Relaxed crystal structures

La3NiN3 (P4/mmm), relaxed in r2SCAN:
{"group": "P4/mmm", "cell": {"a": 3.752, "c": 8.728}, "sites": [["Ni", "1a", 0, 0, 0], ["N", "2g", 0, 0, 0.2128], ["La", "2h", 0.5, 0.5, 0.208], ["La", "1b", 0, 0, 0.5], ["N", "1d", 0.5, 0.5, 0.5]]}

La3NiN (Cmcm), relaxed in r2SCAN:
{"group": "Cmcm", "cell": {"a": 3.706, "b": 12.78, "c": 10.052}, "sites": [["La", "4c", 0, 0.4238, 0.25], ["La", "8f", 0, 0.1265, 0.0703], ["Ni", "4c", 0, 0.7551, 0.25], ["N", "4b", 0, 0.5, 0]]}

La4NiN4 (I4/mmm), relaxed in r2SCAN:
{"group": "I4/mmm", "cell": {"a": 3.757, "c": 22.653}, "sites": [["Ni", "2a", 0, 0, 0], ["N", "4e", 0, 0, 0.0823], ["La", "4e", 0, 0, 0.1912], ["N", "4e", 0, 0, 0.3124], ["La", "4e", 0, 0, 0.4209]]}

La4NiN4 (I4/mmm), relaxed in PBEsol:
{"group": "I4/mmm", "cell": {"a": 3.719, "c": 22.422}, "sites": [["Ni", "2a", 0, 0, 0], ["N", "4e", 0, 0, 0.0822], ["La", "4e", 0, 0, 0.1915], ["N", "4e", 0, 0, 0.3128], ["La", "4e", 0, 0, 0.421]]}
